Relaxed structures: P-3m1 Co2AlSi2(01-11) on Fm-3m Na2S(111)

4 cells of Co2AlSi2(01-11) on 5 of Na2S(111), with [2-1-10] along [1-21]; the film is strained by +2.1% and +0.7% in the plane and −0.9% along its normal. The learned potential PET-MAD placed the film on the substrate, for up to three pairs of terminations. DFT then relaxed up to 6 Å on each side of the interface, with the rest of the substrate held and the rest of the film rigid, and the same atoms of each slab alone.

The interface (20 Al, 40 Co, 50 Na, 25 S and 40 Si atoms), relaxed in r2SCAN+rVV10:
175
Lattice="0 7.9313 0 -11.4478 -3.9656 0 0 0 44.8" pbc="T T F"
Na -9.153 -2.644 6.954
Na -11.443 1.322 6.954
Na -6.863 1.322 6.954
Na -2.284 1.322 6.954
Na -4.574 5.288 6.954
S -11.44 -1.32 7.807
S -6.861 -1.32 7.807
S -9.15 2.645 7.807
S -4.571 2.645 7.807
S -2.282 6.611 7.807
Na -11.437 -3.96 8.784
Na -9.147 0.006 8.784
Na -4.568 0.006 8.784
Na -6.858 3.972 8.784
Na -2.278 3.972 8.784
Na -6.875 -1.325 10.636
Na -9.164 2.64 10.636
Na -4.585 2.64 10.636
Na -0.006 2.64 10.636
Na -2.296 6.606 10.636
S -9.158 0 11.568
S -4.579 0 11.568
S 0 0 11.568
S -6.869 3.966 11.568
S -2.29 3.966 11.568
Na -9.158 -2.644 12.503
Na -6.869 1.322 12.503
Na -2.29 1.322 12.503
Na -4.579 5.287 12.503
Na 0 5.287 12.503
Na -9.158 0 14.372
Na -4.579 0 14.372
Na 0 0 14.372
Na -6.869 3.966 14.372
Na -2.29 3.966 14.372
S -9.158 -2.644 15.307
S -6.869 1.322 15.307
S -2.29 1.322 15.307
S -4.579 5.287 15.307
S 0 5.287 15.307
Na -6.869 -1.322 16.242
Na -9.158 2.644 16.242
Na -4.579 2.644 16.242
Na 0 2.644 16.242
Na -2.29 6.609 16.242
Na -9.158 -2.644 18.111
Na -6.869 1.322 18.111
Na -2.29 1.322 18.111
Na -4.579 5.287 18.111
Na 0 5.287 18.111
S -6.882 -1.356 19.041
S -9.118 2.656 19.048
S -0.021 2.659 19.011
S -2.289 6.584 19.003
S -4.595 2.667 19.087
Na -6.861 3.963 19.847
Na -9.17 0.001 19.942
Na -4.577 -0.012 19.907
Na -0.005 0.001 19.908
Na -2.298 3.96 20.013
Na -0.039 2.66 21.814
Na -2.272 6.534 21.82
Na -6.909 -1.357 21.882
Na -9.16 2.671 21.889
Na -4.551 2.646 21.962
S -4.606 -0.049 22.567
S -11.442 3.954 22.593
S -9.156 0.005 22.662
S -2.296 3.936 22.948
S -6.886 3.963 23.406
Na -2.321 1.135 23.492
Na -6.81 1.175 23.637
Na -11.288 1.364 23.668
Na -9.514 -2.474 23.815
Na -4.524 5.412 23.823
Si -6.906 3.868 25.75
Si -1.156 1.859 26.073
Co -2.33 3.886 26.084
Si -1.196 5.93 26.096
Si -6.949 -0.135 26.196
Co -8.137 -2.079 26.343
Al -9.524 -0.108 26.252
Co -2.408 -0.07 26.319
Co -8.129 1.847 26.283
Al -3.77 1.92 26.365
Al -9.437 3.836 26.465
Al -3.687 5.847 26.564
Co -10.617 -2.085 27.029
Co -4.895 -0.087 27.041
Co -10.637 1.859 27.028
Co -4.952 3.869 27.008
Si -6.227 -2.146 27.426
Si -6.243 1.934 27.419
Si -0.533 3.867 27.435
Si -0.516 -0.084 27.487
Si -3.039 3.848 28.345
Si -8.798 -2.104 28.503
Si -3.077 -0.097 28.509
Si -8.789 1.887 28.468
Co -10.104 -0.103 28.79
Co -4.388 1.888 28.799
Co -10.124 3.861 28.826
Co -4.407 5.843 28.839
Al -5.67 -0.098 29.247
Al -11.379 -2.076 29.267
Al -11.379 1.873 29.268
Al -5.643 3.857 29.267
Co -6.92 -2.09 29.738
Co -1.196 -0.098 29.747
Co -6.921 1.887 29.732
Co -1.212 3.864 29.713
Si -8.278 -0.102 30.11
Si -2.557 1.894 30.106
Si -8.277 3.859 30.117
Si -2.553 5.834 30.105
Si -10.777 -0.109 31.114
Si -5.053 1.874 31.114
Si -10.777 3.856 31.114
Si -5.053 5.839 31.114
Co -6.405 -0.104 31.507
Co -0.681 1.879 31.507
Co -6.405 3.862 31.507
Co -0.681 5.845 31.507
Al -7.666 -2.085 31.958
Al -1.942 -0.103 31.958
Al -7.666 1.88 31.958
Al -1.942 3.863 31.958
Co -8.93 -0.101 32.409
Co -3.206 1.882 32.409
Co -8.93 3.864 32.409
Co -3.206 5.847 32.409
Si -10.281 -2.08 32.8
Si -4.557 -0.097 32.8
Si -10.281 1.886 32.8
Si -4.557 3.869 32.8
Si -7.07 -0.098 33.805
Si -1.346 1.885 33.805
Si -7.07 3.867 33.805
Si -1.346 5.85 33.805
Co -8.42 -2.083 34.167
Co -2.696 -0.1 34.167
Co -8.42 1.883 34.167
Co -2.696 3.866 34.167
Al -9.697 -0.099 34.636
Al -3.973 1.884 34.636
Al -9.697 3.867 34.636
Al -3.973 5.849 34.636
Co -10.95 -2.081 35.081
Co -5.226 -0.098 35.081
Co -10.95 1.884 35.081
Co -5.226 3.867 35.081
Si -6.573 -2.082 35.487
Si -0.849 -0.099 35.487
Si -6.573 1.884 35.487
Si -0.849 3.866 35.487
Si -9.11 -2.078 36.461
Si -3.386 -0.095 36.461
Si -9.11 1.888 36.461
Si -3.386 3.87 36.461
Co -10.42 -0.095 36.858
Co -4.696 1.887 36.858
Co -10.42 3.87 36.858
Co -4.696 5.853 36.858
Al -5.883 -0.095 37.507
Al -0.16 1.888 37.507
Al -5.883 3.871 37.507
Al -0.16 5.854 37.507
Co -7.258 -2.077 37.66
Co -1.534 -0.094 37.66
Co -7.258 1.889 37.66
Co -1.534 3.871 37.66
Si -8.433 -0.091 37.906
Si -2.709 1.891 37.906
Si -8.433 3.874 37.906
Si -2.709 5.857 37.906

The strained slab of P-3m1 Co2AlSi2(01-11) alone (20 Al, 40 Co and 40 Si atoms), relaxed in r2SCAN+rVV10:
100
Lattice="0 7.9313 0 -11.4478 -3.9656 0 0 0 25.6" pbc="T T F"
Si -6.965 -0.113 6.898
Si -1.241 1.87 6.898
Si -6.965 3.853 6.898
Si -1.241 5.835 6.898
Co -8.169 -2.096 7.116
Al -9.562 -0.113 7.147
Co -2.445 -0.113 7.116
Co -8.169 1.869 7.116
Al -3.838 1.87 7.147
Al -9.562 3.853 7.147
Co -2.445 3.852 7.116
Al -3.838 5.835 7.147
Co -10.677 -2.096 7.872
Co -4.953 -0.113 7.872
Co -10.677 1.869 7.872
Co -4.953 3.852 7.872
Si -6.289 -2.095 8.297
Si -0.565 -0.113 8.297
Si -6.289 1.87 8.297
Si -0.565 3.853 8.297
Si -8.817 -2.097 9.298
Si -3.093 -0.114 9.298
Si -8.817 1.869 9.298
Si -3.093 3.852 9.298
Co -10.143 -0.112 9.643
Co -4.419 1.87 9.643
Co -10.143 3.853 9.643
Co -4.419 5.836 9.643
Al -11.406 -2.095 10.106
Al -5.682 -0.112 10.106
Al -11.406 1.871 10.106
Al -5.682 3.854 10.106
Co -6.951 -2.092 10.579
Co -1.227 -0.11 10.579
Co -6.951 1.873 10.579
Co -1.227 3.856 10.579
Si -8.307 -0.112 10.945
Si -2.584 1.871 10.945
Si -8.307 3.854 10.945
Si -2.584 5.837 10.945
Si -10.807 -0.118 11.954
Si -5.083 1.864 11.954
Si -10.807 3.847 11.954
Si -5.083 5.83 11.954
Co -6.434 -0.113 12.346
Co -0.711 1.87 12.346
Co -6.434 3.853 12.346
Co -0.711 5.836 12.346
Al -7.696 -2.094 12.798
Al -1.972 -0.112 12.798
Al -7.696 1.871 12.798
Al -1.972 3.854 12.798
Co -8.959 -0.11 13.249
Co -3.236 1.872 13.249
Co -8.959 3.855 13.249
Co -3.236 5.838 13.249
Si -10.311 -2.089 13.639
Si -4.587 -0.106 13.639
Si -10.311 1.877 13.639
Si -4.587 3.86 13.639
Si -7.099 -0.107 14.645
Si -1.376 1.875 14.645
Si -7.099 3.858 14.645
Si -1.376 5.841 14.645
Co -8.45 -2.092 15.007
Co -2.726 -0.109 15.007
Co -8.45 1.874 15.007
Co -2.726 3.857 15.007
Al -9.726 -0.108 15.476
Al -4.003 1.875 15.476
Al -9.726 3.857 15.476
Al -4.003 5.84 15.476
Co -10.98 -2.09 15.92
Co -5.256 -0.107 15.92
Co -10.98 1.875 15.92
Co -5.256 3.858 15.92
Si -6.603 -2.091 16.327
Si -0.879 -0.108 16.327
Si -6.603 1.875 16.327
Si -0.879 3.857 16.327
Si -9.14 -2.087 17.301
Si -3.416 -0.104 17.301
Si -9.14 1.878 17.301
Si -3.416 3.861 17.301
Co -10.45 -0.104 17.697
Co -4.726 1.878 17.697
Co -10.45 3.861 17.697
Co -4.726 5.844 17.697
Al -5.913 -0.104 18.346
Al -0.19 1.879 18.346
Al -5.913 3.862 18.346
Al -0.19 5.845 18.346
Co -7.288 -2.086 18.5
Co -1.564 -0.103 18.5
Co -7.288 1.879 18.5
Co -1.564 3.862 18.5
Si -8.463 -0.101 18.746
Si -2.739 1.882 18.746
Si -8.463 3.865 18.746
Si -2.739 5.848 18.746
